Relaxed structures from a DFT study of interstitial H in amorphous In-Zn oxide (In:Zn = 1:1)

They can include metastable forms and reference structures, such as a clean host or a free molecule. Learned potentials proposed many of the starting structures, and made any amorphous part.

A periodic cell (HIn36O90Zn36, charge +1), relaxed in r2SCAN:
163
Lattice="12.8149 0 0 0 12.8149 0 0 0 12.8149" pbc="T T T"
O 11.168 11.936 0.328
O 1.14 11.54 0.438
O 3.03 9.278 0.589
In 5.202 12.685 0.552
O 6.454 1.595 0.721
In 9.691 10.445 0.665
Zn 4.899 8.988 0.878
O 8.84 3.658 1.085
Zn 11.804 1.964 1.35
In 4.58 5.571 1.342
O 0.652 6.41 1.339
O 5.588 10.781 1.268
O 3.907 3.511 1.405
Zn 7.718 5.184 1.378
O 11.589 3.885 1.496
O 8.329 6.984 1.525
In 8.366 0.909 1.603
In 10.485 7.166 1.554
Zn 12.62 12.323 1.592
O 5.535 7.474 1.845
Zn 2.165 10.471 1.819
O 10.763 9.126 1.911
O 8.64 11.719 2.002
In 2.33 2.088 2.092
O 4.129 0.91 2.298
O 0.432 1.194 2.354
O 6.202 4.617 2.448
O 10.2 1.453 2.473
In 5.557 2.55 2.461
Zn 6.956 10.983 2.611
Zn 1.629 7.299 2.765
In 9.881 3.561 2.943
In 12.718 4.975 2.885
Zn 7.274 7.876 2.881
O 3.363 6.244 3.001
O 1.148 9.118 3.047
O 10.749 5.919 3.133
O 12.056 11.499 3.186
O 7.269 1.624 3.325
O 1.547 3.6 3.31
Zn 12.036 9.553 3.347
O 2.546 11.522 3.452
Zn 4.648 7.532 3.661
Zn 10.531 12.708 3.678
O 7.525 9.54 3.792
Zn 4.046 12.692 4.018
O 11.584 3.501 4.156
O 5.933 11.884 4.212
Zn 0.171 2.174 4.31
O 8.547 4.487 4.353
O 0.91 6.135 4.353
In 2.798 4.802 4.46
In 6.424 4.914 4.485
O 6.401 7.017 4.47
Zn 2.402 9.756 4.458
O 4.666 3.679 4.553
O 4.141 9.051 4.594
In 0.711 12.172 4.557
Zn 9.776 6.158 4.732
O 1.757 1.151 4.794
O 11.821 0.601 5.046
In 7.321 0.487 5.112
O 11.203 9.693 5.104
O 9.175 12.227 5.051
In 9.172 9.918 5.214
In 5.775 10.084 5.308
O 9.211 7.71 5.715
O 4.361 0.87 5.797
O 1.248 10.551 5.831
Zn 11.322 3.621 6.061
O 7.116 2.338 6.169
Zn 5.09 2.67 6.185
O 10.258 5.234 6.437
O 2.831 5.657 6.374
Zn 2.5 1.118 6.511
O 0.324 3.888 6.497
In 8.531 3.894 6.49
O 6.789 5.247 6.52
In 0.657 5.965 6.474
In 7.21 7.432 6.462
Zn 12.461 9.545 6.542
O 7.475 9.728 6.504
In 10.612 0.26 6.72
O 10.118 2.343 6.98
O 4.616 10.66 7.027
O 12.375 7.619 7.176
Zn 4.971 12.52 7.24
O 6.961 12.702 7.186
Zn 2.64 10.549 7.276
Zn 3.644 7.226 7.358
O 5.454 7.883 7.495
In 10.337 7.048 7.582
O 9.822 11.338 7.617
O 12.37 0.645 7.843
Zn 0.277 2.433 7.8
O 2.469 8.691 7.837
O 2.285 2.638 7.867
Zn 7.896 11.172 7.867
O 2.446 12.479 7.95
O 5.285 3.18 8.079
Zn 5.683 5.181 8.101
Zn 2.627 4.568 8.216
O 8.234 6.827 8.219
In 6.981 1.781 8.369
O 12.655 10.172 8.4
Zn 5.341 9.52 8.483
O 8.306 3.68 8.557
O 1.081 5.824 8.632
O 3.98 5.847 8.829
O 5.009 0.571 9.001
O 10.108 8.638 9.038
In 0.621 12.128 9.046
In 0.973 8.08 9.096
In 10.031 2.59 9.212
O 8.805 0.886 9.281
In 3.177 1.474 9.326
In 10.759 10.553 9.281
O 12.07 3.097 9.42
O 10.637 5.914 9.444
Zn 8.162 8.365 9.387
O 7.22 10.008 9.357
Zn 12.385 5.104 9.579
In 8.438 5.394 9.818
Zn 5.322 3.52 10.114
O 6.222 5.319 10.136
O 4.643 10.181 10.215
O 1.431 0.871 10.396
Zn 4.853 12.134 10.378
O 11.61 12.122 10.404
O 3.489 3.165 10.532
O 6.672 2.213 10.567
O 1.316 10.656 10.573
In 4.451 6.649 10.736
Zn 7.765 0.423 10.835
O 2.619 7.758 10.812
In 10.679 7.595 10.904
O 12.791 7.641 10.867
O 9.364 3.812 11.037
O 8.498 7.192 10.97
In 0.529 2.609 11.17
In 2.964 9.789 11.411
In 6.542 10.022 11.392
O 0.207 4.677 11.494
O 10.748 9.648 11.594
O 6.458 12.097 11.565
Zn 10.664 0.448 11.742
H 6.436 5.14 11.732
O 5.686 8.059 11.88
In 12.5 10.74 11.874
O 3.725 12.26 11.97
In 1.287 6.481 12.145
Zn 1.995 0.185 12.215
O 11.608 2.104 12.209
In 7.733 2.926 12.203
O 8.895 1.022 12.329
Zn 3.296 3.514 12.373
In 10.926 4.264 12.385
O 3.411 5.601 12.362
O 6.468 4.754 12.647
O 10.712 6.311 12.565
Zn 7.561 7.605 12.607
O 8.005 9.515 12.745
O 1.888 2.105 12.806

A periodic cell (HIn36O90Zn36, charge +1), relaxed in HSE06:
163
Lattice="12.8149 0 0 0 12.8149 0 0 0 12.8149" pbc="T T T"
O 1.846 2.157 0
O 11.163 11.925 0.349
O 1.132 11.583 0.443
O 3.042 9.354 0.505
In 5.226 12.727 0.525
O 6.483 1.607 0.733
In 9.686 10.435 0.668
Zn 4.888 9.012 0.849
O 8.864 3.682 1.085
O 5.567 10.823 1.244
O 0.72 6.358 1.329
Zn 11.803 1.984 1.369
O 3.913 3.514 1.415
Zn 7.693 5.174 1.363
In 4.547 5.572 1.378
O 11.591 3.901 1.498
O 8.297 6.981 1.505
In 8.367 0.902 1.616
In 10.43 7.168 1.56
Zn 12.618 12.329 1.619
O 5.489 7.49 1.835
Zn 2.16 10.485 1.787
O 10.718 9.116 1.935
O 8.607 11.714 1.963
In 2.328 2.107 2.078
O 4.124 0.942 2.307
O 0.437 1.21 2.358
O 6.186 4.62 2.447
O 10.187 1.46 2.486
In 5.563 2.551 2.45
Zn 6.929 10.993 2.608
Zn 1.617 7.285 2.773
In 9.889 3.568 2.941
In 12.724 4.967 2.881
Zn 7.239 7.877 2.862
O 3.366 6.244 3.038
O 1.151 9.114 3.016
O 10.757 5.934 3.126
O 12.065 11.506 3.213
O 7.247 1.602 3.326
O 1.563 3.597 3.326
Zn 12.027 9.558 3.341
O 2.535 11.53 3.439
Zn 4.652 7.538 3.679
Zn 10.541 12.727 3.711
O 7.521 9.539 3.767
Zn 4.036 12.711 4.013
O 11.588 3.5 4.143
O 5.928 11.883 4.229
Zn 0.186 2.171 4.322
O 8.553 4.472 4.348
O 0.895 6.117 4.353
Zn 2.403 9.769 4.424
In 2.809 4.795 4.468
In 6.439 4.915 4.479
O 6.406 7.007 4.463
O 4.681 3.71 4.577
O 4.149 9.073 4.584
In 0.714 12.167 4.578
Zn 9.786 6.146 4.735
O 1.741 1.125 4.846
In 7.325 0.477 5.114
O 11.821 0.592 5.076
O 11.181 9.674 5.102
O 9.166 12.214 5.054
In 9.155 9.897 5.167
In 5.762 10.098 5.319
O 9.205 7.7 5.716
O 4.353 0.877 5.805
O 1.252 10.531 5.821
Zn 11.306 3.608 6.047
O 7.142 2.324 6.171
Zn 5.114 2.659 6.181
O 10.256 5.229 6.439
O 2.808 5.648 6.372
O 0.305 3.854 6.502
In 8.53 3.892 6.491
O 6.812 5.252 6.505
In 0.644 5.916 6.459
In 7.211 7.43 6.457
Zn 12.458 9.537 6.531
O 7.477 9.728 6.47
Zn 2.507 1.105 6.555
In 10.616 0.265 6.742
O 10.112 2.338 6.983
O 4.607 10.664 7.031
O 12.377 7.587 7.167
Zn 4.963 12.526 7.248
O 6.955 12.699 7.185
Zn 2.623 10.534 7.294
Zn 3.643 7.214 7.377
O 5.454 7.888 7.467
In 10.327 7.045 7.581
O 9.825 11.368 7.652
Zn 0.277 2.421 7.835
Zn 7.902 11.162 7.842
O 12.362 0.631 7.865
O 2.288 2.615 7.914
O 2.472 8.677 7.895
O 2.433 12.455 7.985
O 5.333 3.186 8.072
Zn 5.712 5.173 8.1
Zn 2.641 4.552 8.222
O 8.238 6.84 8.216
In 6.99 1.773 8.363
O 12.67 10.172 8.395
Zn 5.342 9.522 8.474
O 8.322 3.703 8.554
O 1.063 5.784 8.608
O 4.002 5.833 8.827
O 4.99 0.594 8.992
In 0.928 7.988 9.03
O 10.133 8.643 9.05
In 0.619 12.132 9.063
In 10.016 2.603 9.206
O 8.803 0.912 9.277
O 7.2 9.986 9.34
In 10.79 10.549 9.264
In 3.168 1.467 9.398
O 12.042 3.087 9.435
O 10.636 5.932 9.436
Zn 8.189 8.369 9.395
Zn 12.365 5.085 9.581
In 8.452 5.405 9.813
Zn 5.35 3.497 10.104
O 6.238 5.32 10.14
O 4.616 10.196 10.23
O 1.39 0.899 10.401
Zn 4.867 12.142 10.374
O 11.597 12.098 10.418
O 3.517 3.182 10.534
O 6.709 2.214 10.566
O 1.328 10.711 10.618
In 4.471 6.59 10.748
Zn 7.769 0.437 10.841
O 12.809 7.6 10.83
O 2.62 7.653 10.802
In 10.702 7.595 10.913
O 9.373 3.832 11.04
O 8.529 7.185 10.968
In 0.487 2.608 11.193
In 2.919 9.655 11.303
In 6.538 10.021 11.369
O 0.186 4.67 11.49
O 6.476 12.076 11.546
O 10.798 9.617 11.642
H 6.463 5.105 11.716
Zn 10.664 0.442 11.773
O 5.683 8.063 11.847
In 12.5 10.763 11.89
O 3.795 12.66 11.899
In 1.28 6.438 12.134
Zn 1.981 0.203 12.216
O 11.584 2.111 12.23
In 7.762 2.924 12.203
O 8.893 1.026 12.343
Zn 3.299 3.504 12.376
In 10.906 4.279 12.406
O 3.438 5.591 12.381
O 6.498 4.714 12.623
O 10.743 6.329 12.584
Zn 7.559 7.62 12.578
O 8.015 9.524 12.7

A periodic cell (In36O90Zn36), relaxed in r2SCAN:
162
Lattice="12.8149 0 0 0 12.8149 0 0 0 12.8149" pbc="T T T"
O 1.855 2.087 0.017
O 11.158 11.929 0.338
O 1.142 11.588 0.447
O 3.011 9.247 0.587
In 5.208 12.633 0.602
In 9.695 10.429 0.662
O 6.47 1.527 0.768
Zn 4.885 8.951 0.879
O 8.89 3.72 1.085
Zn 7.603 5.151 1.249
In 4.636 5.515 1.302
O 0.651 6.39 1.321
O 5.595 10.727 1.302
Zn 11.799 1.951 1.357
O 3.857 3.488 1.48
O 11.609 3.868 1.492
O 8.294 6.934 1.479
In 10.431 7.138 1.546
Zn 12.606 12.313 1.61
In 8.352 0.846 1.659
O 5.545 7.435 1.83
Zn 2.162 10.48 1.794
O 10.747 9.096 1.91
O 8.642 11.662 2.038
In 2.315 2.034 2.139
O 4.132 0.874 2.318
O 0.407 1.177 2.389
O 10.186 1.447 2.485
In 5.552 2.528 2.465
O 6.213 4.581 2.49
Zn 1.648 7.293 2.715
Zn 6.951 10.928 2.654
In 9.866 3.569 2.948
In 12.707 4.973 2.872
Zn 7.268 7.807 2.875
O 3.367 6.219 2.959
O 1.137 9.108 2.999
O 10.716 5.893 3.126
O 12.038 11.488 3.202
O 1.514 3.581 3.318
Zn 12.032 9.538 3.345
O 7.251 1.586 3.369
O 2.536 11.524 3.434
Zn 4.649 7.488 3.645
Zn 10.521 12.703 3.708
O 7.531 9.464 3.793
Zn 4.078 12.627 4.029
O 11.561 3.506 4.168
O 5.95 11.815 4.246
Zn 0.16 2.194 4.348
O 0.895 6.149 4.312
O 8.539 4.453 4.396
In 2.797 4.788 4.415
Zn 2.395 9.736 4.412
O 4.642 3.645 4.542
In 6.414 4.867 4.52
O 6.392 6.968 4.475
O 4.142 9.051 4.508
In 0.713 12.181 4.553
Zn 9.759 6.12 4.742
O 1.741 1.166 4.824
O 11.814 0.603 5.061
O 11.189 9.666 5.102
O 9.173 12.214 5.082
In 7.301 0.453 5.166
In 9.161 9.878 5.187
In 5.77 9.999 5.357
O 9.192 7.675 5.706
O 4.351 0.812 5.782
O 1.217 10.509 5.763
Zn 5.064 2.608 6.141
Zn 11.299 3.614 6.077
O 7.092 2.325 6.208
O 2.805 5.677 6.314
In 0.63 5.983 6.42
Zn 2.488 1.065 6.55
O 0.306 3.899 6.488
In 8.506 3.872 6.526
O 10.237 5.218 6.463
In 7.204 7.366 6.479
Zn 12.456 9.553 6.546
O 7.519 9.738 6.514
O 6.726 5.196 6.571
In 10.634 0.266 6.75
O 10.109 2.339 7.017
O 4.602 10.647 7.01
O 12.355 7.623 7.147
Zn 2.614 10.501 7.221
O 6.93 12.7 7.229
Zn 3.678 7.222 7.304
O 5.428 8.007 7.322
Zn 4.922 12.497 7.277
In 10.335 7.05 7.583
O 9.848 11.383 7.688
O 12.419 0.648 7.843
Zn 0.287 2.446 7.809
O 2.444 8.647 7.758
O 2.464 12.381 7.836
O 2.272 2.69 7.862
Zn 7.919 11.188 7.868
O 5.12 3.032 8.055
Zn 2.587 4.637 8.122
Zn 5.611 4.961 8.177
O 8.256 6.851 8.225
In 6.905 1.796 8.449
O 12.726 10.185 8.407
Zn 5.351 9.542 8.472
O 8.258 3.686 8.592
O 1.038 5.833 8.592
O 3.952 5.872 8.777
O 5.014 0.522 9.046
O 10.151 8.664 9.028
In 0.989 8.051 9.062
In 0.747 12.195 9.054
In 9.992 2.597 9.239
O 8.768 0.898 9.33
In 3.51 1.896 9.304
In 10.845 10.574 9.296
O 12.046 3.085 9.418
O 10.636 5.921 9.45
Zn 8.206 8.4 9.38
O 7.216 10.01 9.35
Zn 12.372 5.087 9.569
In 8.409 5.421 9.849
O 6.242 5.466 9.997
O 4.639 10.175 10.199
O 1.663 1.005 10.307
Zn 4.766 12.133 10.428
O 11.69 12.177 10.416
O 6.668 2.239 10.625
O 1.377 10.764 10.611
O 3.722 3.374 10.693
In 4.468 6.633 10.714
O 2.637 7.761 10.765
Zn 7.729 0.431 10.882
Zn 5.575 3.85 10.877
In 10.706 7.609 10.896
O 0.004 7.654 10.854
O 9.38 3.821 11.048
O 8.538 7.23 10.972
In 0.528 2.57 11.135
In 2.978 9.77 11.409
In 6.539 10.027 11.379
O 0.234 4.655 11.471
O 10.792 9.678 11.565
O 6.425 12.092 11.588
Zn 10.664 0.443 11.747
O 5.672 8.079 11.877
In 12.532 10.778 11.88
Zn 2.035 0.197 12.139
In 1.295 6.482 12.134
O 3.719 12.155 12.056
O 11.619 2.094 12.208
In 7.797 2.901 12.269
O 8.902 0.989 12.375
In 10.955 4.27 12.385
O 3.376 5.649 12.388
Zn 3.173 3.55 12.473
O 6.333 4.559 12.635
O 10.767 6.322 12.556
Zn 7.53 7.596 12.577
O 8.024 9.51 12.71

A periodic cell (In36O90Zn36), relaxed in HSE06:
162
Lattice="12.8149 0 0 0 12.8149 0 0 0 12.8149" pbc="T T T"
O 1.852 2.108 0.011
O 11.152 11.921 0.342
O 1.127 11.608 0.442
O 3.026 9.288 0.544
In 5.224 12.625 0.597
In 9.694 10.43 0.662
O 6.473 1.5 0.768
Zn 4.889 8.965 0.865
O 8.836 3.672 1.145
Zn 7.577 5.128 1.265
In 4.602 5.521 1.338
O 0.701 6.341 1.304
O 5.605 10.738 1.309
Zn 11.771 1.977 1.362
O 3.859 3.494 1.481
O 11.572 3.894 1.482
O 8.267 6.92 1.464
In 10.386 7.131 1.547
Zn 12.604 12.321 1.62
In 8.352 0.859 1.668
O 5.511 7.438 1.832
Zn 2.152 10.486 1.768
O 10.722 9.082 1.9
O 8.629 11.674 2.008
In 2.311 2.049 2.121
O 4.119 0.898 2.32
O 0.4 1.203 2.365
In 5.559 2.521 2.428
O 10.176 1.446 2.504
O 6.176 4.576 2.503
Zn 1.627 7.276 2.719
Zn 6.955 10.938 2.67
In 12.702 4.962 2.862
Zn 7.24 7.799 2.865
In 9.86 3.566 2.957
O 3.363 6.22 2.992
O 1.133 9.099 2.977
O 10.719 5.911 3.125
O 12.049 11.493 3.211
O 1.52 3.58 3.318
Zn 12.017 9.541 3.33
O 7.22 1.566 3.369
O 2.53 11.523 3.425
Zn 4.653 7.488 3.668
Zn 10.519 12.702 3.734
O 7.542 9.454 3.776
Zn 4.071 12.644 4.022
O 11.561 3.5 4.152
Zn 0.15 2.164 4.319
O 0.872 6.128 4.306
O 5.949 11.815 4.267
O 8.534 4.439 4.4
In 2.792 4.784 4.421
Zn 2.397 9.738 4.379
In 6.413 4.857 4.527
O 6.398 6.948 4.476
O 4.15 9.059 4.519
O 4.634 3.682 4.587
In 0.713 12.16 4.568
Zn 9.757 6.111 4.746
O 1.717 1.138 4.837
O 11.812 0.579 5.083
O 11.167 9.657 5.093
O 9.158 12.208 5.091
In 7.303 0.452 5.172
In 9.146 9.857 5.164
In 5.76 10.012 5.369
O 9.182 7.667 5.713
O 1.218 10.486 5.749
O 4.336 0.818 5.792
Zn 5.076 2.601 6.148
Zn 11.288 3.615 6.061
O 7.108 2.319 6.216
O 2.78 5.688 6.305
In 0.62 5.968 6.409
O 0.28 3.905 6.512
In 8.502 3.872 6.534
O 10.223 5.215 6.464
In 7.204 7.355 6.478
Zn 12.451 9.539 6.534
O 7.517 9.747 6.49
Zn 2.48 1.057 6.559
O 6.739 5.195 6.569
In 10.644 0.276 6.773
O 10.109 2.34 7.021
O 4.598 10.652 7.016
O 12.347 7.601 7.134
Zn 2.602 10.491 7.225
O 6.925 12.71 7.236
Zn 3.681 7.224 7.316
O 5.437 8.008 7.305
Zn 4.918 12.504 7.282
In 10.329 7.042 7.584
O 9.857 11.418 7.727
Zn 0.287 2.454 7.833
O 2.444 8.641 7.79
Zn 7.93 11.191 7.848
O 2.439 12.365 7.835
O 12.421 0.652 7.86
O 2.28 2.693 7.87
O 5.145 3.029 8.066
Zn 2.592 4.651 8.109
Zn 5.63 4.956 8.19
O 8.26 6.856 8.222
O 12.731 10.188 8.398
In 6.912 1.793 8.454
Zn 5.363 9.546 8.462
O 8.273 3.707 8.598
O 1.034 5.828 8.578
O 3.967 5.872 8.78
In 0.978 8.011 9.039
O 10.174 8.664 9.025
O 4.991 0.531 9.052
In 0.746 12.199 9.058
In 9.984 2.615 9.237
O 8.768 0.931 9.338
In 3.518 1.917 9.308
O 7.216 9.997 9.336
In 10.87 10.568 9.291
O 12.029 3.087 9.436
O 10.64 5.93 9.447
Zn 8.235 8.404 9.38
Zn 12.373 5.086 9.562
In 8.417 5.434 9.849
O 6.252 5.473 10.012
O 4.636 10.172 10.202
O 1.656 1.024 10.303
Zn 4.767 12.131 10.434
O 11.69 12.17 10.418
O 6.699 2.243 10.626
O 1.38 10.78 10.624
O 3.744 3.374 10.697
In 4.48 6.619 10.721
O 0.02 7.606 10.826
O 2.647 7.728 10.775
Zn 7.729 0.449 10.899
Zn 5.599 3.84 10.886
In 10.727 7.612 10.894
O 8.567 7.227 10.966
In 0.519 2.562 11.139
O 9.399 3.847 11.065
In 2.966 9.736 11.365
In 6.547 10.027 11.354
O 0.245 4.644 11.466
O 10.836 9.667 11.56
O 6.435 12.075 11.573
Zn 10.67 0.447 11.762
O 5.683 8.089 11.861
In 12.533 10.803 11.88
Zn 2.04 0.209 12.134
In 1.31 6.468 12.125
O 3.74 12.227 12.062
O 11.622 2.104 12.21
In 7.828 2.909 12.267
O 8.907 1.002 12.386
In 10.996 4.299 12.36
O 3.403 5.651 12.397
Zn 3.181 3.555 12.469
O 6.36 4.52 12.634
O 10.786 6.34 12.565
Zn 7.542 7.611 12.555
O 8.049 9.523 12.663

A periodic cell (HIn36O90Zn36, charge +1), relaxed in r2SCAN:
163
Lattice="12.8149 0 0 0 12.8149 0 0 0 12.8149" pbc="T T T"
O 1.856 2.084 0.025
O 11.146 11.9 0.344
O 1.146 11.571 0.434
O 3.01 9.221 0.597
In 5.179 12.601 0.604
O 6.475 1.488 0.748
In 9.681 10.415 0.675
Zn 4.886 8.932 0.881
O 8.944 3.754 1.056
Zn 7.608 5.148 1.229
In 4.621 5.496 1.315
O 0.633 6.406 1.321
O 5.579 10.709 1.322
Zn 11.82 1.938 1.362
O 3.866 3.466 1.475
O 11.642 3.851 1.494
O 8.305 6.926 1.452
In 10.447 7.128 1.531
Zn 12.604 12.292 1.601
In 8.345 0.811 1.672
O 5.541 7.407 1.816
Zn 2.171 10.468 1.793
O 10.722 9.086 1.933
O 8.643 11.633 2.084
In 2.326 2.019 2.151
O 4.142 0.85 2.316
O 0.423 1.147 2.385
In 5.562 2.501 2.442
O 10.184 1.432 2.475
O 6.224 4.554 2.461
Zn 1.648 7.296 2.715
Zn 6.925 10.919 2.675
Zn 7.262 7.767 2.845
In 9.882 3.555 2.933
In 12.714 4.973 2.873
O 3.36 6.211 2.952
O 1.134 9.109 3.001
O 10.717 5.875 3.107
O 12.04 11.477 3.199
O 1.517 3.577 3.311
Zn 12.038 9.531 3.344
O 7.245 1.55 3.373
O 2.557 11.517 3.425
Zn 4.65 7.475 3.637
Zn 10.528 12.692 3.703
O 7.509 9.421 3.764
Zn 4.107 12.604 4.033
O 11.562 3.497 4.165
O 0.899 6.15 4.309
O 5.973 11.781 4.297
Zn 0.187 2.213 4.355
O 8.54 4.424 4.38
In 2.796 4.784 4.411
Zn 2.396 9.731 4.411
O 4.637 3.639 4.521
In 6.416 4.838 4.496
O 6.396 6.934 4.45
O 4.136 9.038 4.493
In 0.74 12.189 4.514
Zn 9.76 6.085 4.72
O 1.77 1.173 4.804
O 11.845 0.611 5.028
O 11.181 9.675 5.105
In 9.153 9.807 5.068
O 9.219 12.209 5.149
In 7.318 0.436 5.189
In 5.754 9.942 5.398
O 9.194 7.647 5.671
O 4.366 0.802 5.783
O 1.228 10.523 5.755
Zn 5.042 2.611 6.12
Zn 11.306 3.621 6.068
O 7.079 2.32 6.199
O 2.822 5.688 6.301
In 0.643 5.987 6.416
In 7.216 7.325 6.445
Zn 2.496 1.06 6.536
O 0.319 3.904 6.453
In 8.502 3.856 6.507
O 10.224 5.204 6.458
Zn 12.477 9.546 6.529
O 7.58 9.749 6.475
O 6.724 5.176 6.555
In 10.69 0.274 6.706
O 10.117 2.338 7.029
O 4.6 10.675 7.022
O 12.368 7.627 7.146
Zn 3.69 7.247 7.248
O 5.429 8.083 7.173
Zn 2.606 10.538 7.223
Zn 4.943 12.515 7.287
O 6.965 12.743 7.298
In 10.343 7.045 7.559
O 12.426 0.683 7.837
Zn 0.315 2.472 7.791
O 2.286 2.706 7.843
O 2.47 8.677 7.77
Zn 7.866 11.123 7.833
O 2.464 12.412 7.859
O 5.088 3.049 8.036
Zn 2.629 4.649 8.107
O 9.714 11.762 8.073
Zn 5.607 4.965 8.162
O 8.251 6.829 8.2
O 12.663 10.277 8.342
In 6.843 1.838 8.435
Zn 5.29 9.516 8.467
O 8.248 3.645 8.583
O 1.073 5.831 8.58
O 3.978 5.928 8.75
H 9.245 0.128 8.949
O 10.126 8.68 8.972
O 5.006 0.532 9.065
In 1.054 8.022 9.083
In 0.724 12.203 9.052
In 10.064 2.717 9.208
In 3.463 1.866 9.303
Zn 8.193 8.384 9.346
O 7.166 9.966 9.319
In 10.848 10.562 9.341
O 12.104 3.122 9.409
O 10.633 5.903 9.418
O 8.882 0.916 9.478
Zn 12.408 5.135 9.598
In 8.396 5.415 9.838
O 6.242 5.433 9.986
O 4.609 10.143 10.194
O 1.65 0.995 10.32
Zn 4.726 12.1 10.407
O 11.716 12.191 10.442
O 6.733 2.213 10.589
O 1.34 10.668 10.56
O 3.746 3.339 10.691
In 4.47 6.616 10.72
O 12.807 7.589 10.811
O 2.632 7.739 10.787
Zn 5.59 3.813 10.875
O 8.537 7.228 10.942
In 10.698 7.597 10.862
Zn 7.652 0.442 10.983
O 9.405 3.817 11.022
In 0.529 2.573 11.148
In 2.957 9.765 11.429
In 6.521 9.99 11.352
O 0.244 4.654 11.487
O 10.799 9.665 11.525
O 6.377 12.046 11.581
Zn 10.676 0.44 11.766
O 5.678 8.053 11.873
In 12.536 10.77 11.88
O 3.691 12.117 12.047
In 1.299 6.473 12.147
Zn 2.033 0.207 12.16
O 11.615 2.097 12.21
In 7.839 2.902 12.273
O 8.905 0.975 12.392
In 10.957 4.27 12.404
O 3.391 5.623 12.387
Zn 3.182 3.532 12.467
O 10.761 6.323 12.533
O 6.378 4.502 12.605
Zn 7.549 7.594 12.561
O 8.026 9.514 12.68

A periodic cell (HIn36O90Zn36, charge +1), relaxed in HSE06:
163
Lattice="12.8149 0 0 0 12.8149 0 0 0 12.8149" pbc="T T T"
O 1.86 2.098 0.018
O 11.14 11.888 0.339
O 1.132 11.585 0.414
O 3.024 9.26 0.554
In 5.187 12.583 0.599
O 6.472 1.449 0.743
In 9.681 10.421 0.68
Zn 4.888 8.943 0.87
O 8.929 3.743 1.083
Zn 7.575 5.122 1.224
O 0.694 6.348 1.327
O 5.597 10.714 1.328
Zn 11.784 1.958 1.368
In 4.56 5.511 1.379
O 8.271 6.911 1.437
O 3.86 3.474 1.479
O 11.622 3.873 1.491
In 10.392 7.117 1.533
Zn 12.604 12.292 1.601
In 8.336 0.815 1.682
O 5.498 7.409 1.829
Zn 2.154 10.47 1.765
O 10.709 9.068 1.904
In 2.316 2.031 2.137
O 8.633 11.641 2.064
O 4.125 0.871 2.307
O 0.411 1.168 2.355
In 5.565 2.493 2.389
O 10.163 1.436 2.492
O 6.184 4.551 2.462
Zn 1.621 7.281 2.742
Zn 6.93 10.921 2.698
Zn 7.233 7.76 2.838
In 9.873 3.559 2.935
In 12.708 4.957 2.876
O 3.35 6.219 3.011
O 1.129 9.104 2.979
O 10.716 5.891 3.108
O 12.048 11.481 3.2
O 1.522 3.571 3.318
Zn 12.02 9.533 3.324
O 7.21 1.542 3.366
O 2.55 11.514 3.408
Zn 4.658 7.477 3.676
Zn 10.527 12.694 3.724
O 7.529 9.409 3.755
Zn 4.094 12.625 4.024
O 11.558 3.484 4.15
Zn 0.167 2.168 4.315
O 0.874 6.128 4.314
O 5.972 11.787 4.319
O 8.533 4.41 4.381
In 2.78 4.776 4.431
Zn 2.405 9.734 4.376
In 6.415 4.822 4.495
O 6.405 6.909 4.451
O 4.149 9.048 4.515
In 0.739 12.156 4.527
O 4.624 3.684 4.566
Zn 9.754 6.078 4.726
O 1.747 1.137 4.802
O 11.848 0.577 5.048
O 11.159 9.658 5.088
In 9.143 9.781 5.072
In 7.315 0.445 5.193
O 9.206 12.238 5.164
In 5.745 9.965 5.42
O 9.179 7.64 5.682
O 1.237 10.493 5.737
O 4.349 0.812 5.787
Zn 5.046 2.609 6.124
Zn 11.294 3.627 6.05
O 7.085 2.32 6.202
O 2.798 5.706 6.302
In 0.633 5.986 6.415
In 7.215 7.308 6.444
Zn 2.481 1.06 6.534
O 0.291 3.928 6.474
In 8.496 3.856 6.515
O 10.206 5.202 6.459
Zn 12.472 9.531 6.522
O 7.574 9.775 6.46
O 6.733 5.173 6.552
In 10.69 0.287 6.723
O 10.109 2.347 7.027
O 4.588 10.68 7.037
O 12.361 7.606 7.138
Zn 3.705 7.254 7.247
O 5.445 8.086 7.162
Zn 2.58 10.531 7.236
Zn 4.921 12.524 7.292
O 6.947 12.764 7.313
In 10.344 7.039 7.561
Zn 0.313 2.508 7.816
O 2.294 2.71 7.842
O 2.462 8.663 7.799
Zn 7.872 11.144 7.824
O 12.402 0.734 7.853
O 2.431 12.408 7.851
O 5.1 3.055 8.043
Zn 2.652 4.655 8.092
O 9.71 11.781 8.085
Zn 5.626 4.966 8.175
O 8.256 6.831 8.198
O 12.609 10.409 8.261
In 6.833 1.841 8.434
Zn 5.311 9.526 8.462
O 8.259 3.652 8.589
O 1.079 5.795 8.583
O 3.994 5.941 8.76
H 9.277 0.137 8.97
O 10.152 8.683 8.962
In 0.698 12.233 9.034
O 4.97 0.544 9.07
In 1.149 7.897 9.125
In 10.063 2.72 9.2
In 3.451 1.881 9.31
Zn 8.229 8.389 9.343
O 7.172 9.956 9.311
In 10.856 10.57 9.325
O 12.087 3.13 9.436
O 10.64 5.918 9.416
O 8.929 0.92 9.507
Zn 12.403 5.132 9.614
In 8.408 5.424 9.833
O 6.255 5.435 10.002
O 4.611 10.137 10.201
O 1.637 1.015 10.316
Zn 4.734 12.097 10.41
O 11.712 12.198 10.442
O 1.329 10.657 10.541
O 6.774 2.2 10.57
O 3.771 3.334 10.693
In 4.499 6.601 10.738
O 0.023 7.518 10.802
O 2.657 7.71 10.809
Zn 5.622 3.786 10.873
O 8.572 7.223 10.933
In 10.729 7.602 10.854
Zn 7.658 0.442 10.995
O 9.433 3.838 11.022
In 0.511 2.564 11.162
In 6.532 9.988 11.333
In 2.945 9.759 11.393
O 0.255 4.639 11.5
O 10.847 9.657 11.49
O 6.386 12.028 11.567
Zn 10.675 0.444 11.773
O 5.699 8.059 11.864
In 12.537 10.796 11.859
O 3.705 12.158 12.049
Zn 2.041 0.22 12.152
O 11.607 2.106 12.217
In 1.314 6.441 12.167
In 7.893 2.9 12.254
O 8.904 0.982 12.41
In 10.979 4.295 12.399
O 3.422 5.626 12.404
Zn 3.199 3.531 12.463
O 10.784 6.343 12.543
Zn 7.574 7.612 12.536
O 6.431 4.429 12.583
O 8.06 9.529 12.632
